Relaxed structures from a DFT study of the reaction Al (adatom) + Si (top layer) → Al (top layer) + Si (adatom) (an adatom's exchange into the top layer) on clean Si0.75Ge0.25(001)-2×1, strained to the lattice of Si (−1.0%)

They can include metastable forms and reference structures, such as a clean host or a free molecule. Learned potentials proposed many of the starting structures, and made any amorphous part.

A slab (AlGe27H32Si85, net moment 1 μB), relaxed in r2SCAN+rVV10 with the first 64 atoms held:
145
Lattice="15.3748 0 0 0 15.3748 0 0 0 22.5" pbc="T T F"
H 1.922 0.796 6.033
H 5.766 0.796 6.033
H 9.609 0.796 6.033
H 13.453 0.758 6
H 1.922 3.047 6.033
H 5.766 3.047 6.033
H 9.609 3.047 6.033
H 13.453 3.085 6
H 1.922 4.64 6.033
H 5.766 4.64 6.033
H 9.609 4.602 6
H 13.453 4.602 6
H 1.922 6.891 6.033
H 5.766 6.891 6.033
H 9.609 6.929 6
H 13.453 6.929 6
H 1.922 8.446 6
H 5.766 8.483 6.033
H 9.609 8.483 6.033
H 13.453 8.483 6.033
H 5.766 10.735 6.033
H 9.609 10.735 6.033
H 13.453 10.735 6.033
H 1.922 10.773 6
H 1.922 12.327 6.033
H 5.766 12.327 6.033
H 9.609 12.327 6.033
H 13.453 12.327 6.033
H 1.922 14.579 6.033
H 5.766 14.579 6.033
H 9.609 14.579 6.033
H 13.453 14.579 6.033
Si 1.922 1.922 7.009
Si 5.766 1.922 7.009
Si 9.609 1.922 7.009
Ge 13.453 1.922 7.009
Si 1.922 5.766 7.009
Si 5.766 5.766 7.009
Ge 9.609 5.766 7.009
Ge 13.453 5.766 7.009
Ge 1.922 9.609 7.009
Si 5.766 9.609 7.009
Si 9.609 9.609 7.009
Si 13.453 9.609 7.009
Si 1.922 13.453 7.009
Si 5.766 13.453 7.009
Si 9.609 13.453 7.009
Si 13.453 13.453 7.009
Si 0 1.922 8.391
Ge 3.844 1.922 8.391
Si 7.687 1.922 8.391
Si 11.531 1.922 8.391
Ge 0 5.766 8.391
Si 3.844 5.766 8.391
Si 7.687 5.766 8.391
Si 11.531 5.766 8.391
Si 0 9.609 8.391
Si 3.844 9.609 8.391
Si 7.687 9.609 8.391
Si 11.531 9.609 8.391
Ge 0 13.453 8.391
Ge 3.844 13.453 8.391
Si 7.687 13.453 8.391
Si 11.531 13.453 8.391
Si 11.561 3.846 9.735
Si 7.603 3.852 9.735
Si 11.535 11.531 9.74
Si 7.652 15.369 9.748
Ge 11.566 0 9.796
Si 15.356 0.022 9.769
Si 15.329 3.822 9.768
Si 3.843 3.868 9.771
Si 0.022 7.713 9.771
Si 3.901 7.69 9.752
Ge 7.682 7.683 9.803
Ge 11.576 7.685 9.79
Si 3.848 11.508 9.764
Si 7.667 11.533 9.75
Si 15.351 11.505 9.765
Ge 3.9 15.37 9.84
Ge 9.575 3.869 11.038
Si 1.969 7.695 11.049
Si 9.607 11.54 11.049
Si 1.902 0.008 11.08
Si 1.889 3.84 11.054
Si 9.644 7.677 11.143
Si 1.908 11.528 11.055
Si 9.565 15.373 11.066
Si 13.501 0 11.232
Si 13.434 3.829 11.187
Si 5.727 3.851 11.193
Si 5.76 7.683 11.227
Ge 5.754 11.549 11.233
Ge 13.433 11.52 11.228
Ge 13.526 7.706 11.277
Si 5.828 15.349 11.261
Si 1.896 1.925 12.399
Si 9.481 1.918 12.36
Si 1.918 5.766 12.38
Si 1.93 9.612 12.397
Si 9.635 9.634 12.408
Si 1.926 13.457 12.389
Si 9.571 13.463 12.387
Si 9.65 5.758 12.474
Ge 5.72 1.933 12.645
Si 13.435 1.927 12.582
Si 13.523 13.471 12.636
Ge 13.47 5.711 12.713
Ge 5.755 5.759 12.667
Ge 5.784 9.579 12.706
Si 13.467 9.627 12.725
Si 5.791 13.466 12.695
Si 11.366 1.955 13.7
Si 3.687 1.826 13.935
Si 3.707 5.868 13.94
Si 0.123 9.726 13.949
Si 0.12 13.326 13.931
Si 7.819 13.354 13.94
Ge 11.483 13.474 13.919
Si 3.748 13.592 13.907
Ge 0.034 2.029 13.97
Ge 7.75 2.041 14.008
Si 0.152 5.648 13.96
Ge 7.808 5.64 14.046
Si 11.432 5.825 14.001
Si 3.722 9.46 13.956
Si 11.444 9.485 13.963
Si 7.851 9.71 13.963
Si 2.828 3.85 14.678
Si 1.003 7.692 14.68
Si 8.739 7.698 14.709
Ge 2.877 11.536 14.74
Si 10.493 11.466 14.727
Si 0.977 15.35 14.691
Si 10.736 0.081 15.04
Si 10.751 3.819 15.024
Si 8.355 15.359 15.024
Si 3.213 7.666 15.415
Si 10.956 7.677 15.414
Si 0.576 11.533 15.438
Si 8.279 11.536 15.413
Ge 3.261 0.005 15.529
Si 0.624 3.87 15.466
Ge 8.288 3.796 15.703
Al 11.438 1.969 16.457

A slab (AlGe27H32Si85, net moment 1 μB), relaxed in r2SCAN+rVV10 with the first 64 atoms held:
145
Lattice="15.3748 0 0 0 15.3748 0 0 0 22.5" pbc="T T F"
H 1.922 0.796 6.033
H 5.766 0.796 6.033
H 9.609 0.796 6.033
H 13.453 0.758 6
H 1.922 3.047 6.033
H 5.766 3.047 6.033
H 9.609 3.047 6.033
H 13.453 3.085 6
H 1.922 4.64 6.033
H 5.766 4.64 6.033
H 9.609 4.602 6
H 13.453 4.602 6
H 1.922 6.891 6.033
H 5.766 6.891 6.033
H 9.609 6.929 6
H 13.453 6.929 6
H 1.922 8.446 6
H 5.766 8.483 6.033
H 9.609 8.483 6.033
H 13.453 8.483 6.033
H 5.766 10.735 6.033
H 9.609 10.735 6.033
H 13.453 10.735 6.033
H 1.922 10.773 6
H 1.922 12.327 6.033
H 5.766 12.327 6.033
H 9.609 12.327 6.033
H 13.453 12.327 6.033
H 1.922 14.579 6.033
H 5.766 14.579 6.033
H 9.609 14.579 6.033
H 13.453 14.579 6.033
Si 1.922 1.922 7.009
Si 5.766 1.922 7.009
Si 9.609 1.922 7.009
Ge 13.453 1.922 7.009
Si 1.922 5.766 7.009
Si 5.766 5.766 7.009
Ge 9.609 5.766 7.009
Ge 13.453 5.766 7.009
Ge 1.922 9.609 7.009
Si 5.766 9.609 7.009
Si 9.609 9.609 7.009
Si 13.453 9.609 7.009
Si 1.922 13.453 7.009
Si 5.766 13.453 7.009
Si 9.609 13.453 7.009
Si 13.453 13.453 7.009
Si 0 1.922 8.391
Ge 3.844 1.922 8.391
Si 7.687 1.922 8.391
Si 11.531 1.922 8.391
Ge 0 5.766 8.391
Si 3.844 5.766 8.391
Si 7.687 5.766 8.391
Si 11.531 5.766 8.391
Si 0 9.609 8.391
Si 3.844 9.609 8.391
Si 7.687 9.609 8.391
Si 11.531 9.609 8.391
Ge 0 13.453 8.391
Ge 3.844 13.453 8.391
Si 7.687 13.453 8.391
Si 11.531 13.453 8.391
Si 7.616 3.844 9.748
Si 3.897 7.692 9.749
Si 11.529 11.535 9.747
Ge 11.572 0.002 9.799
Si 15.356 0.021 9.766
Si 11.547 3.835 9.753
Si 15.338 3.829 9.755
Si 3.837 3.872 9.763
Si 0.02 7.712 9.771
Ge 7.682 7.683 9.801
Ge 11.579 7.685 9.789
Si 3.838 11.506 9.755
Si 7.667 11.535 9.751
Si 15.351 11.502 9.758
Ge 3.897 15.371 9.833
Si 7.668 15.371 9.758
Si 1.967 7.695 11.046
Si 1.901 0.009 11.076
Si 1.89 3.844 11.052
Ge 9.566 3.81 11.105
Si 9.646 7.657 11.138
Si 1.904 11.526 11.051
Si 9.597 11.539 11.067
Si 9.582 15.36 11.092
Si 13.452 3.85 11.162
Si 5.72 3.873 11.173
Si 5.756 7.692 11.218
Ge 5.741 11.54 11.21
Ge 13.44 11.515 11.216
Si 5.826 15.354 11.245
Si 13.508 15.369 11.232
Ge 13.527 7.701 11.281
Si 1.895 1.926 12.392
Si 1.917 5.769 12.38
Si 1.928 9.612 12.395
Si 9.634 9.618 12.406
Si 1.922 13.457 12.381
Si 9.613 13.464 12.434
Si 9.544 1.835 12.498
Si 13.483 1.954 12.533
Si 9.664 5.746 12.485
Ge 5.685 1.952 12.603
Si 13.523 13.453 12.623
Ge 13.461 5.71 12.721
Ge 5.747 5.775 12.656
Ge 5.781 9.585 12.7
Si 13.469 9.626 12.719
Si 5.751 13.458 12.652
Si 11.5 2.079 13.743
Si 3.68 1.836 13.924
Si 3.707 5.878 13.937
Si 0.123 9.728 13.947
Si 0.119 13.326 13.92
Si 7.747 13.338 13.912
Si 3.736 13.596 13.898
Ge 0.039 2.039 13.966
Ge 7.647 2.108 14.045
Si 0.15 5.65 13.959
Ge 7.799 5.695 14.025
Si 11.43 5.819 14.031
Si 3.72 9.464 13.952
Si 11.449 9.481 13.959
Si 7.845 9.733 13.96
Ge 11.546 13.49 13.975
Si 8.389 0.02 14.732
Si 2.825 3.861 14.672
Si 1.004 7.693 14.679
Si 8.749 7.735 14.715
Ge 2.875 11.539 14.736
Si 10.53 11.48 14.676
Si 0.968 15.355 14.68
Si 10.739 3.844 15.093
Al 10.799 0.125 15.185
Si 3.217 7.673 15.414
Si 10.963 7.691 15.424
Si 0.576 11.538 15.434
Si 8.307 11.557 15.404
Ge 3.259 0.013 15.518
Si 0.625 3.873 15.465
Ge 8.29 3.878 15.686
Si 11.828 2.092 16.19
